Relaxed structures: P-3m1 Co2AlSi2(0001) on P63mc AlN(10-10)

7 cells of Co2AlSi2(0001) on 6 of AlN(10-10), with [1-540] along [0001]; the film is strained by +4.6% and −3.2% in the plane and +0.0% along its normal. The learned potential PET-MAD placed the film on the substrate, for up to three pairs of terminations. DFT then relaxed up to 6 Å on each side of the interface, with the rest of the substrate held and the rest of the film rigid, and the same atoms of each slab alone.

The interface (105 Al, 42 Co, 84 N and 42 Si atoms), relaxed in r2SCAN+rVV10:
273
Lattice="0 9.9436 0 -9.3047 -4.9718 0 0 0 44.8" pbc="T T F"
N -6.205 -1.884 6.908
N -6.205 3.088 6.908
N -3.103 3.088 6.908
N -0.002 3.088 6.908
N -3.103 8.06 6.908
N -0.002 8.06 6.908
Al -6.206 -0.134 7.104
Al -3.104 -0.134 7.104
Al -6.206 4.838 7.104
Al -3.104 4.838 7.104
Al -0.003 4.838 7.104
Al -0.003 9.81 7.104
Al -7.755 -2.468 7.674
Al -4.653 -2.468 7.674
N -7.756 0.605 7.737
N -4.655 0.605 7.737
N -1.553 0.605 7.737
Al -7.755 2.504 7.674
Al -4.653 2.504 7.674
Al -1.552 2.504 7.674
N -7.756 5.576 7.737
N -4.655 5.576 7.737
N -1.553 5.576 7.737
Al -1.552 7.476 7.674
N -7.755 -1.907 9.547
N -4.654 -1.907 9.547
N -7.755 3.065 9.547
N -4.654 3.065 9.547
N -1.552 3.065 9.547
N -1.552 8.037 9.547
Al -7.755 -0.022 9.583
Al -4.654 -0.023 9.583
Al -1.552 -0.022 9.583
Al -7.755 4.949 9.583
Al -4.654 4.949 9.583
Al -1.552 4.949 9.583
Al -6.204 -2.482 10.43
N -6.205 0.586 10.433
N -3.103 0.586 10.433
N -0.002 0.586 10.433
Al -6.204 2.49 10.43
Al -3.103 2.49 10.43
Al -0.001 2.49 10.43
N -6.205 5.558 10.433
N -3.103 5.558 10.433
N -0.002 5.558 10.433
Al -3.103 7.461 10.43
Al -0.001 7.461 10.43
N -6.203 -1.906 12.228
Al -6.203 -0.008 12.228
Al -3.102 -0.008 12.228
N -6.203 3.066 12.228
N -3.102 3.066 12.228
N 0 3.066 12.228
Al -6.203 4.963 12.228
Al -3.102 4.963 12.228
Al 0 4.963 12.228
N -3.102 8.038 12.228
N 0 8.038 12.228
Al 0 9.935 12.228
Al -7.754 -2.494 13.123
N -7.754 0.58 13.123
N -4.652 0.58 13.123
N -1.551 0.58 13.123
Al -7.754 2.478 13.123
Al -4.652 2.478 13.123
Al -1.551 2.478 13.123
N -7.754 5.552 13.123
N -4.652 5.552 13.123
N -1.551 5.552 13.123
Al -4.652 7.449 13.123
Al -1.551 7.449 13.123
N -7.754 -1.906 14.914
N -4.652 -1.906 14.914
Al -7.754 -0.008 14.914
Al -4.652 -0.008 14.914
Al -1.551 -0.008 14.914
N -7.754 3.066 14.914
N -4.652 3.066 14.914
N -1.551 3.066 14.914
Al -7.754 4.963 14.914
Al -4.652 4.963 14.914
Al -1.551 4.963 14.914
N -1.551 8.038 14.914
Al -6.203 -2.494 15.809
N -6.203 0.58 15.809
N -3.102 0.58 15.809
N 0 0.58 15.809
Al -6.203 2.477 15.809
Al -3.102 2.478 15.809
Al 0 2.478 15.809
N -6.203 5.552 15.809
N -3.102 5.552 15.809
N 0 5.552 15.809
Al -3.102 7.449 15.809
Al 0 7.449 15.809
N -6.203 -1.906 17.6
Al -6.203 -0.008 17.6
Al -3.102 -0.008 17.6
N -6.203 3.066 17.6
N -3.102 3.066 17.6
N 0 3.066 17.6
Al -6.203 4.963 17.6
Al -3.102 4.963 17.6
Al 0 4.963 17.6
N -3.102 8.038 17.6
N 0 8.038 17.6
Al 0 9.935 17.6
Al -7.754 -2.494 18.495
N -7.754 0.58 18.495
N -4.652 0.58 18.495
N -1.551 0.58 18.495
Al -7.754 2.478 18.495
Al -4.652 2.478 18.495
Al -1.551 2.478 18.495
N -7.754 5.552 18.495
N -4.652 5.552 18.495
N -1.551 5.552 18.495
Al -4.652 7.449 18.495
Al -1.551 7.449 18.495
N -7.768 -1.91 20.279
N -4.657 -1.911 20.299
Al -7.754 0 20.282
Al -4.654 -0.005 20.272
Al -1.539 -0.019 20.285
N -7.749 3.073 20.301
N -4.667 3.082 20.271
N -1.551 3.063 20.27
Al -7.754 4.962 20.327
Al -4.664 4.971 20.304
Al -1.548 4.959 20.287
N -1.525 8.033 20.275
N -6.198 0.624 21.147
N -3.099 0.588 21.132
Al -3.117 2.482 21.14
Al -6.229 -2.517 21.173
N -0.012 0.546 21.245
N -9.3 0.595 21.178
Al -0.017 2.443 21.169
Al -9.29 2.494 21.219
Al -6.195 2.529 21.218
N -3.098 5.546 21.178
Al -3.069 7.431 21.151
N -6.206 5.539 21.264
N -6.286 -1.856 22.921
Al -9.303 -0.057 22.93
Al -6.173 0.002 22.895
Al -3.08 -0.021 22.899
N -3.176 3.072 22.9
N -0.068 3.056 22.919
N -2.96 8.057 22.904
Al -3.15 4.959 22.983
Al -0.039 -0.018 23.097
N -9.277 3.036 23.056
N -6.16 3.107 23.058
Al -6.169 5.059 23.157
Al -4.63 -2.162 23.691
N -4.631 0.406 23.831
N -7.706 0.539 23.785
Al -7.846 -2.329 23.89
N -1.656 0.659 23.866
Al -4.567 2.324 23.925
Al -1.649 2.55 23.86
N -1.538 5.352 23.86
N -7.811 5.688 23.949
N -4.561 5.861 23.865
Al -7.683 2.453 23.997
Al -1.564 7.279 23.957
Si -7.502 0.133 25.513
Si -2.273 0.532 25.586
Si -1.481 4.441 25.591
Si -4.266 6.484 25.633
Si -8.012 -4.022 25.753
Co -4.268 -0.937 25.893
Si -5.547 3.505 25.915
Si -0.173 7.838 25.966
Co -3.208 2.727 26.212
Co -8.606 -1.563 26.304
Co -7.334 2.088 26.52
Co -2.031 6.387 26.568
Al -6.295 -2.155 26.837
Co -0.48 -0.074 26.769
Co -5.947 5.512 26.754
Al -5.066 1.201 26.994
Al -1.042 2.079 27.222
Al -9.124 0.619 27.344
Al -2.362 8.503 27.346
Al -3.713 4.814 27.373
Al -7.668 4.155 27.573
Co -6.848 -0.123 27.891
Co -2.94 0.68 27.894
Co -8.085 -3.531 28.047
Co -1.546 4.165 27.988
Co -4.172 7.104 27.965
Co -5.446 3.313 28.099
Co -0.169 7.705 28.157
Si -8.609 -1.487 28.818
Si -4.665 -0.751 28.76
Si -3.291 2.733 28.839
Si -0.597 -0.026 28.941
Si -7.246 1.972 28.882
Si -5.93 5.73 28.922
Si -1.983 6.351 28.876
Si -6.791 -0.138 30.218
Si -2.853 0.598 30.215
Si -1.491 4.143 30.244
Si -4.127 7.035 30.24
Si -8.12 -3.633 30.275
Si -5.463 3.444 30.291
Si -0.139 7.697 30.321
Co -8.578 -1.513 31.111
Co -4.59 -0.802 31.111
Co -0.602 -0.092 31.111
Co -7.248 2.039 31.111
Co -3.261 2.749 31.111
Co -5.919 5.59 31.111
Co -1.931 6.3 31.111
Al -6.369 -2.214 31.853
Al -9.027 0.627 31.853
Al -5.039 1.337 31.853
Al -1.052 2.047 31.853
Al -7.698 4.178 31.853
Al -3.71 4.888 31.853
Al -2.381 8.44 31.853
Co -8.148 -3.627 32.595
Co -6.819 -0.075 32.595
Co -2.831 0.635 32.595
Co -5.489 3.476 32.595
Co -1.502 4.186 32.595
Co -4.16 7.027 32.595
Co -0.172 7.738 32.595
Si -8.6 -1.483 33.428
Si -4.612 -0.773 33.428
Si -0.624 -0.063 33.428
Si -7.271 2.068 33.428
Si -3.283 2.778 33.428
Si -5.941 5.619 33.428
Si -1.954 6.329 33.428
Si -8.133 -3.659 34.861
Si -6.803 -0.107 34.861
Si -2.816 0.603 34.861
Si -5.474 3.444 34.861
Si -1.486 4.154 34.861
Si -4.145 6.995 34.861
Si -0.157 7.705 34.861
Co -8.589 -1.505 35.652
Co -4.602 -0.795 35.652
Co -0.614 -0.084 35.652
Co -7.26 2.047 35.652
Co -3.272 2.757 35.652
Co -5.931 5.598 35.652
Co -1.943 6.308 35.652
Al -6.378 -2.212 36.529
Al -9.037 0.629 36.529
Al -5.049 1.339 36.529
Al -1.061 2.049 36.529
Al -7.707 4.18 36.529
Al -3.72 4.891 36.529
Al -2.39 8.442 36.529
Co -8.157 -3.62 37.189
Co -6.828 -0.069 37.189
Co -2.84 0.641 37.189
Co -5.499 3.482 37.189
Co -1.511 4.193 37.189
Co -4.17 7.034 37.189
Co -0.182 7.744 37.189
Si -8.604 -1.491 37.937
Si -4.616 -0.781 37.937
Si -0.628 -0.07 37.937
Si -7.274 2.06 37.937
Si -3.287 2.771 37.937
Si -5.945 5.612 37.937
Si -1.957 6.322 37.937

The strained slab of P-3m1 Co2AlSi2(0001) alone (21 Al, 42 Co and 42 Si atoms), relaxed in r2SCAN+rVV10:
105
Lattice="0 9.9436 0 -9.3047 -4.9718 0 0 0 25.6" pbc="T T F"
Si -8.133 -3.668 6.697
Si -6.804 -0.117 6.697
Si -2.816 0.594 6.697
Si -5.474 3.435 6.697
Si -1.487 4.145 6.697
Si -4.145 6.986 6.697
Si -0.157 7.696 6.697
Co -8.579 -1.527 7.448
Co -4.592 -0.817 7.448
Co -0.604 -0.107 7.448
Co -7.25 2.024 7.448
Co -3.263 2.734 7.448
Co -5.921 5.575 7.448
Co -1.933 6.285 7.448
Al -6.372 -2.225 8.135
Al -9.031 0.616 8.135
Al -5.043 1.326 8.135
Al -1.055 2.037 8.135
Al -7.702 4.167 8.135
Al -3.714 4.878 8.135
Al -2.385 8.429 8.135
Co -8.149 -3.641 8.988
Co -6.819 -0.09 8.988
Co -2.832 0.62 8.988
Co -5.49 3.461 8.988
Co -1.502 4.172 8.988
Co -4.161 7.013 8.988
Co -0.173 7.723 8.988
Si -8.608 -1.491 9.791
Si -4.621 -0.781 9.791
Si -0.633 -0.07 9.791
Si -7.279 2.061 9.791
Si -3.291 2.771 9.791
Si -5.95 5.612 9.791
Si -1.962 6.322 9.791
Si -8.137 -3.667 11.208
Si -6.808 -0.116 11.208
Si -2.821 0.595 11.208
Si -5.479 3.436 11.208
Si -1.491 4.146 11.208
Si -4.15 6.987 11.208
Si -0.162 7.697 11.208
Co -8.588 -1.52 12.059
Co -4.6 -0.809 12.059
Co -0.612 -0.099 12.059
Co -7.258 2.032 12.059
Co -3.271 2.742 12.059
Co -5.929 5.583 12.059
Co -1.942 6.293 12.059
Al -6.379 -2.221 12.801
Al -9.037 0.62 12.801
Al -5.05 1.33 12.801
Al -1.062 2.04 12.801
Al -7.708 4.171 12.801
Al -3.72 4.881 12.801
Al -2.391 8.433 12.801
Co -8.158 -3.634 13.542
Co -6.829 -0.082 13.542
Co -2.841 0.628 13.542
Co -5.5 3.469 13.542
Co -1.512 4.179 13.542
Co -4.17 7.02 13.542
Co -0.183 7.731 13.542
Si -8.61 -1.49 14.376
Si -4.622 -0.78 14.376
Si -0.635 -0.07 14.376
Si -7.281 2.061 14.376
Si -3.293 2.771 14.376
Si -5.952 5.612 14.376
Si -1.964 6.322 14.376
Si -8.143 -3.666 15.808
Si -6.814 -0.114 15.808
Si -2.826 0.596 15.808
Si -5.484 3.437 15.808
Si -1.497 4.147 15.808
Si -4.155 6.988 15.808
Si -0.167 7.699 15.808
Co -8.6 -1.512 16.6
Co -4.612 -0.802 16.6
Co -0.624 -0.091 16.6
Co -7.27 2.04 16.6
Co -3.283 2.75 16.6
Co -5.941 5.591 16.6
Co -1.953 6.301 16.6
Al -6.388 -2.219 17.476
Al -9.047 0.622 17.476
Al -5.059 1.332 17.476
Al -1.071 2.042 17.476
Al -7.718 4.173 17.476
Al -3.73 4.883 17.476
Al -2.401 8.435 17.476
Co -8.168 -3.627 18.137
Co -6.838 -0.076 18.137
Co -2.85 0.634 18.137
Co -5.509 3.475 18.137
Co -1.521 4.186 18.137
Co -4.18 7.027 18.137
Co -0.192 7.737 18.137
Si -8.614 -1.498 18.885
Si -4.626 -0.788 18.885
Si -0.638 -0.077 18.885
Si -7.285 2.053 18.885
Si -3.297 2.764 18.885
Si -5.955 5.605 18.885
Si -1.968 6.315 18.885
